Relaxed structures from a DFT study of an O vacancy holding one H in amorphous InGaZnO4

They can include metastable forms and reference structures, such as a clean host or a free molecule. Learned potentials proposed many of the starting structures, and made any amorphous part.

A periodic cell (Ga24HIn24O95Zn24, charge +1), relaxed in r2SCAN:
168
Lattice="12.9342 0 0 0 12.9342 0 0 0 12.9342" pbc="T T T"
O 1.107 1.333 0.003
O 12.08 3.192 0.089
O 11.581 8.568 0.168
In 7.7 8.685 0.186
O 0.603 11.21 0.151
O 1.983 4.377 0.336
In 10.224 11.784 0.255
O 5.411 11.815 0.367
In 10.289 4.098 0.591
Zn 3.852 3.676 0.84
O 8.302 5.187 0.842
O 8.915 2.519 0.895
O 10.977 6.075 0.856
O 1.117 7.036 0.978
O 2.859 9.567 0.973
Zn 7.219 11.51 1.049
Zn 7.171 3.546 1.097
O 11.006 0.303 1.474
Zn 2.322 1.216 1.489
Zn 12.217 1.841 1.462
O 4.749 7.37 1.61
In 4.677 10.331 1.662
Ga 1.594 10.89 1.671
O 9.032 8.074 1.806
Ga 10.731 8.867 1.762
O 6.658 9.643 1.824
O 2.825 12.268 1.91
Zn 12.53 6.399 1.971
In 2.716 7.662 2.065
Ga 8.814 6.267 2.22
O 10.322 10.614 2.172
O 8.044 12.692 2.205
O 5.776 3.911 2.39
O 3.106 2.753 2.524
In 9.428 1.342 2.646
O 10.844 2.944 2.646
O 0.516 0.96 2.716
In 5.34 5.853 2.948
Zn 11.995 12.297 2.908
O 5.231 0.561 3.02
O 11.836 8.039 3.005
O 0.324 10.855 3.004
O 0.029 4.995 3.214
O 3.143 5.867 3.209
Zn 4.956 2.463 3.32
O 7.3 6.602 3.331
In 1.89 4.167 3.453
Zn 7.325 8.707 3.47
O 2.31 9.07 3.538
Ga 3.75 12.507 3.482
O 9.848 5.742 3.688
O 4.364 10.778 3.745
Ga 6.883 12.914 3.74
O 7.835 1.525 4.118
In 11.338 4.196 4.209
In 9.464 10.987 4.217
O 10.454 12.873 4.169
In 0.369 9.175 4.307
O 7.375 11.198 4.365
Ga 0.935 1.167 4.451
In 10.587 7.521 4.639
O 8.992 8.912 4.655
O 2.702 0.389 4.779
O 0.974 2.92 4.921
Zn 2.539 6.557 5.028
Zn 7.694 5.64 5.054
O 5.518 5.853 5.131
O 0.759 7.201 5.094
Ga 3.292 9.69 5.058
O 6.274 8.834 5.155
O 5.131 2.745 5.287
O 11.603 9.225 5.482
O 12.893 0.128 5.625
O 2.864 4.716 5.699
O 3.6 7.976 5.655
Ga 6.118 10.791 5.745
O 5.97 12.853 5.654
O 11.068 2.945 5.856
O 8.086 3.957 5.855
In 7.147 2.036 6.006
Ga 4.665 4.434 5.984
Ga 5.307 7.543 6.043
O 1.537 10.162 6.022
O 11.135 6.06 6.065
In 10.865 0.634 6.179
In 4.254 0.947 6.303
O 4.337 10.599 6.349
Zn 1.477 12.106 6.265
O 9.9 11.38 6.441
Zn 8.038 8.632 6.496
O 8.002 6.666 6.728
Ga 9.6 3.526 6.81
In 1.528 3.42 6.873
In 0.064 6.547 6.876
O 9.021 1.708 7.012
Ga 10.908 9.891 7.014
O 7.063 10.173 7.308
O 2.964 12.636 7.412
Zn 9.824 6.455 7.469
O 3.314 2.488 7.572
O 5.464 4.543 7.647
O 9.896 8.469 7.683
O 5.867 1.651 7.82
O 5.441 7.381 7.831
Zn 8.502 11.347 7.801
Ga 0.934 9.726 7.852
O 0.683 1.834 7.967
O 0.726 4.954 7.951
O 12.197 10.571 8.127
Ga 3.659 10.957 8.102
O 0.543 7.994 8.222
O 9.721 4.674 8.291
O 10.97 0.556 8.439
Ga 4.848 3.061 8.488
In 6.866 6.066 8.528
H 4.046 9.243 8.586
Zn 2.216 0.97 8.688
Zn 9.129 1.307 8.932
O 2.07 10.585 8.919
O 7.907 12.754 8.941
Zn 6.008 0.219 9.078
In 5.806 9.137 9.074
Ga 12.33 1.632 9.24
O 5.071 11.466 9.19
O 7.54 8.032 9.406
O 9.451 10.67 9.527
In 11.372 11.736 9.707
O 11.823 3.287 9.827
Zn 0.49 4.473 9.807
In 9.492 8.579 9.875
Ga 10.106 4.01 10.029
Zn 0.217 7.58 10.085
O 12.878 0.167 10.277
O 9.002 2.585 10.29
O 4.632 3.12 10.254
O 7.144 5.058 10.281
O 2.962 0.665 10.369
O 11.238 7.523 10.377
O 1.633 3.148 10.767
In 8.098 11.813 10.826
Ga 3.255 2.292 11.13
O 0.615 5.938 11.054
O 6.171 12.792 11.081
O 0.956 8.992 11.201
O 5.09 9.561 11.175
Ga 4.856 11.438 11.216
Zn 6.032 3.91 11.352
O 9.998 5.106 11.501
O 11.298 10.864 11.594
In 1.484 12.634 11.629
O 9.418 0.141 11.74
Zn 8.039 5.988 11.736
In 2.966 9.224 11.652
O 3.088 11.308 11.696
O 9.108 7.739 11.849
Zn 8.523 1.838 12.028
Ga 10.802 6.932 12.113
O 3.267 7.136 12.065
Ga 12.645 9.796 12.248
O 6.554 7.213 12.321
Ga 0.842 3.127 12.435
O 6.666 2.415 12.473
Ga 1.747 6.057 12.468
O 8.325 10.645 12.585
Zn 5.507 0.867 12.751
O 4.992 4.841 12.774
Ga 4.922 6.657 12.78
O 3.832 1.896 12.857

A periodic cell (Ga24HIn24O95Zn24, charge +1), relaxed in HSE06:
168
Lattice="12.9342 0 0 0 12.9342 0 0 0 12.9342" pbc="T T T"
O 12.071 3.188 0.089
O 0.624 11.202 0.148
O 11.57 8.586 0.169
In 7.72 8.679 0.209
O 1.971 4.384 0.302
In 10.225 11.775 0.263
O 5.423 11.827 0.409
In 10.285 4.108 0.559
Zn 3.819 3.685 0.817
O 11.016 6.061 0.814
O 8.922 2.536 0.893
O 8.316 5.193 0.851
O 1.138 7.025 0.982
O 2.881 9.575 0.987
Zn 7.171 3.552 1.096
Zn 7.228 11.502 1.063
O 10.995 0.283 1.486
Zn 2.301 1.232 1.495
Zn 12.189 1.835 1.462
O 4.744 7.341 1.625
In 4.693 10.34 1.657
Ga 1.603 10.896 1.673
O 9.043 8.049 1.806
Ga 10.732 8.862 1.769
O 6.656 9.623 1.832
O 2.805 12.29 1.916
Zn 12.54 6.388 1.966
In 2.725 7.658 2.064
Ga 8.802 6.256 2.246
O 10.302 10.601 2.173
O 8.04 12.692 2.226
O 5.795 3.921 2.413
O 3.093 2.777 2.522
In 9.419 1.335 2.636
O 10.829 2.922 2.644
O 0.502 0.972 2.728
Zn 12.006 12.303 2.923
In 5.336 5.844 2.962
O 11.838 8.034 3.004
O 0.329 10.84 2.999
O 5.23 0.572 3.053
O 0.031 4.973 3.214
O 3.142 5.865 3.217
Zn 4.944 2.478 3.32
O 7.298 6.587 3.354
In 1.896 4.179 3.482
Zn 7.324 8.695 3.488
O 2.304 9.039 3.539
Ga 3.749 12.51 3.472
O 9.882 5.747 3.676
O 4.337 10.775 3.714
Ga 6.883 12.923 3.757
O 7.851 1.519 4.131
In 11.327 4.181 4.174
In 9.451 10.99 4.217
O 10.453 12.853 4.182
In 0.373 9.162 4.302
O 7.372 11.204 4.38
Ga 0.944 1.179 4.452
In 10.599 7.523 4.636
O 9.01 8.915 4.654
O 2.708 0.397 4.768
O 1.008 2.92 4.935
Zn 2.55 6.57 5.034
Ga 3.296 9.691 5.037
Zn 7.652 5.631 5.096
O 5.507 5.855 5.141
O 0.764 7.195 5.102
O 6.295 8.826 5.186
O 5.136 2.752 5.293
O 11.623 9.206 5.49
O 12.896 0.149 5.625
O 3.616 7.99 5.646
O 2.867 4.723 5.708
O 5.983 12.869 5.67
O 11.06 2.955 5.824
Ga 6.133 10.795 5.766
O 8.085 3.945 5.865
In 7.156 2.034 6.007
Ga 4.661 4.432 5.994
O 1.54 10.162 6.002
O 11.129 6.103 6.084
Ga 5.307 7.545 6.057
In 10.867 0.629 6.171
Zn 1.484 12.105 6.237
In 4.263 0.955 6.288
O 4.341 10.618 6.312
O 9.901 11.365 6.445
Zn 8.045 8.63 6.506
Ga 9.608 3.519 6.802
O 7.98 6.659 6.763
In 1.542 3.42 6.88
In 0.063 6.547 6.872
O 9.04 1.702 7.003
Ga 10.91 9.879 7.006
O 7.064 10.18 7.324
O 2.971 12.647 7.382
Zn 9.81 6.448 7.471
O 3.327 2.487 7.555
O 5.455 4.545 7.653
O 9.879 8.481 7.69
O 5.882 1.659 7.817
O 5.42 7.369 7.843
Ga 0.935 9.717 7.83
Zn 8.518 11.332 7.826
O 0.727 4.953 7.929
O 0.697 1.849 7.98
O 12.195 10.555 8.125
Ga 3.661 10.965 8.062
O 0.537 7.993 8.209
O 9.742 4.655 8.284
O 10.988 0.542 8.433
Ga 4.853 3.057 8.481
In 6.838 6.074 8.549
H 4.061 9.254 8.522
Zn 2.228 0.957 8.673
Zn 9.147 1.294 8.925
O 2.078 10.583 8.873
O 7.926 12.743 8.968
Zn 6.034 0.22 9.072
In 5.788 9.128 9.066
Ga 12.341 1.624 9.239
O 5.047 11.496 9.162
O 7.526 8.043 9.409
O 9.46 10.668 9.561
In 11.391 11.72 9.697
O 11.83 3.277 9.826
Zn 0.502 4.473 9.792
In 9.476 8.581 9.873
Ga 10.116 3.998 10.023
Zn 0.214 7.598 10.08
O 4.617 3.107 10.242
O 12.881 0.154 10.272
O 9.02 2.571 10.287
O 7.115 5.071 10.29
O 2.942 0.663 10.37
O 11.229 7.548 10.382
O 1.624 3.143 10.766
In 8.099 11.81 10.849
O 0.648 5.952 11.022
Ga 3.24 2.287 11.122
O 5.044 9.569 11.123
Ga 4.818 11.44 11.142
O 6.161 12.754 11.083
O 0.958 9.002 11.21
Zn 6.003 3.901 11.352
O 9.988 5.104 11.483
O 11.319 10.901 11.604
In 1.477 12.639 11.634
Zn 8.027 6.003 11.732
In 2.957 9.235 11.674
O 3.081 11.316 11.699
O 9.38 0.131 11.793
O 9.101 7.744 11.844
Zn 8.515 1.847 12.03
Ga 10.794 6.944 12.105
O 3.274 7.152 12.078
O 6.551 7.239 12.344
Ga 12.643 9.804 12.252
Ga 0.829 3.127 12.428
O 6.657 2.411 12.478
Ga 1.752 6.067 12.453
O 8.326 10.631 12.596
Zn 5.493 0.856 12.748
O 3.823 1.904 12.843
O 4.992 4.849 12.784
Ga 4.925 6.66 12.79
O 1.104 1.337 12.93
